Relaxed surfaces of CaAs4GeSn3Na (R3m)

Miller indices refer to the conventional cell with roughly a = 4.0 Å, c = 52.9 Å. A slab's termination, or an adsorbate's site, needn't be the most stable one. Unless it was free, the lattice is the bulk crystal's, which may come from another functional.

A (21-31) slab (32 As, 8 Ca, 8 Ge, 8 Na and 24 Sn atoms), relaxed in r2SCAN+rVV10 with the first 32 atoms held:
80
Lattice="10.6352 0 0 2.279 17.6517 0 0 0 26.4739" pbc="T T F"
As 9.876 15.863 11.196
As 9.876 10.725 11.324
Sn 9.876 5.405 11.456
Ca 9.876 0.099 11.588
Sn 12.155 12.07 11.729
As 1.519 6.758 11.861
As 1.519 2.003 11.979
Sn 3.798 14.433 12.109
Na 3.798 8.733 12.251
Ge 3.798 3.251 12.387
As 6.077 15.896 12.512
As 6.077 10.758 12.639
Sn 6.077 5.438 12.771
Ca 6.077 0.132 12.903
Sn 8.356 12.103 13.045
As 8.356 6.791 13.177
As 8.356 2.036 13.295
Sn 10.635 14.466 13.425
Na 10.635 8.765 13.566
Ge 10.635 3.284 13.702
As 2.279 15.928 13.827
As 2.279 10.791 13.955
Sn 2.279 5.471 14.087
Ca 2.279 0.164 14.219
Sn 4.558 12.135 14.36
As 4.558 6.823 14.492
As 4.558 2.069 14.61
Sn 6.837 14.498 14.74
Na 6.837 8.798 14.882
Ge 6.837 3.316 15.018
As 9.116 15.961 15.142
As 9.116 10.823 15.27
Sn 10.968 4.953 7.87
As 2.424 6.531 7.903
Sn 4.784 14.264 8.333
Na 4.484 8.69 8.394
As 6.882 15.968 8.397
As 6.814 10.61 8.595
Ca 6.746 0.106 9.098
Sn 6.937 4.95 9.068
As 9.134 6.501 9.139
Sn 8.739 12.142 9.349
As 8.999 1.885 9.417
Na 11.425 8.564 9.494
Sn 11.48 14.208 9.738
As 3.046 15.779 9.843
As 2.916 10.729 9.94
Ge 10.907 3.232 10.163
Sn 3.123 5.505 10.159
Ca 5.304 17.641 10.199
Sn 5.255 11.88 10.295
As 5.464 6.717 10.499
Sn 7.518 14.62 10.569
As 5.202 1.936 10.721
Na 7.669 8.729 10.775
Ge 7.462 2.976 11.075
Sn 9.231 5.774 15.529
Ca 9.086 0.156 15.644
As 0.926 6.878 15.837
Sn 11.428 12.078 15.79
As 0.656 2.121 15.87
Sn 3.076 14.801 16.229
Ge 2.997 3.251 16.267
Na 3.086 8.843 16.34
Sn 5.724 5.486 16.442
As 5.427 16.034 16.478
As 5.349 10.857 16.624
Sn 7.529 12.37 16.748
Ca 5.296 0.346 16.858
As 7.543 2.254 17.156
As 7.641 7.029 17.202
Sn 10.242 14.505 17.228
Ge 9.705 3.613 17.262
Na 9.973 8.811 17.477
As 12.198 16.172 17.932
Ca 1.589 0.268 18.007
As 1.489 10.801 17.956
Sn 3.567 12.352 17.981
As 3.689 2.22 18.403
Ge 5.772 3.589 18.526

A (1 1 -2 21) slab (28 As, 7 Ca, 7 Ge, 7 Na and 21 Sn atoms), relaxed in r2SCAN+rVV10 with the first 26 atoms held:
70
Lattice="6.9624 0 0 -1.1604 22.5683 0 0 0 25.9561" pbc="T T F"
Ca 2.321 3.775 11.157
Sn 2.321 10.431 11.323
Ge 3.481 7.476 11.538
As 2.321 17.098 11.498
As 3.481 1.054 11.558
Na 3.481 14.269 11.813
As 4.642 11.481 12.16
Sn 3.481 21.234 12.225
As 4.642 5.256 12.338
Sn 4.642 18.141 12.329
Ca 5.802 2.522 12.729
Sn 5.802 9.178 12.895
Ge 0 6.223 13.109
As 5.802 15.845 13.069
As 5.802 22.369 13.13
Na 0 13.017 13.385
As 1.16 10.228 13.731
Sn 0 19.981 13.796
As 1.16 4.003 13.909
Sn 1.16 16.888 13.901
Ca 2.321 1.269 14.3
Sn 2.321 7.925 14.466
As 2.321 14.592 14.641
Ge 3.481 4.97 14.681
As 2.321 21.116 14.701
Na 3.481 11.764 14.956
Sn 1.285 2.288 7.556
As 1.023 8.929 7.681
Sn 0.279 21.681 7.996
Ca 2.384 6.422 8.145
Sn 2.69 12.459 8.127
As 2.185 19.757 8.262
As 3.435 3.7 8.373
Na 3.567 16.881 8.669
Ge 3.054 9.697 8.782
Sn 4.542 1.304 9.007
As 4.661 14.039 8.958
As 4.642 7.788 9.247
Sn 4.518 20.707 9.254
Ca 5.687 5.033 9.624
Sn 5.798 11.853 9.784
Ge -0.006 8.711 9.936
As 5.767 18.405 9.918
As -0.041 2.379 9.971
Na -0.069 15.508 10.263
As 1.255 12.735 10.42
Sn 1.16 0.088 10.746
As 1.096 6.496 10.785
Sn 1.167 19.428 10.751
As 4.667 8.961 15.307
As 4.601 2.79 15.446
Sn 4.704 15.671 15.504
Sn 3.433 18.705 15.589
Ca 5.857 0.073 15.828
Ge 0 3.677 16.207
Sn 5.852 6.679 16.2
As 5.758 19.886 16.257
As 5.61 13.255 16.409
Na -0.008 10.506 16.466
Sn 0.265 17.628 16.736
As 1.138 1.486 16.978
As 1.239 7.714 16.966
Sn 1.531 14.22 17.167
Sn 2.735 5.54 17.396
Ca 1.05 21.199 17.363
Ge 3.231 2.663 17.634
As 3.736 12.603 17.77
As 2.328 18.64 17.993
Na 3.61 9.24 18.112
As 4.775 6.517 18.596
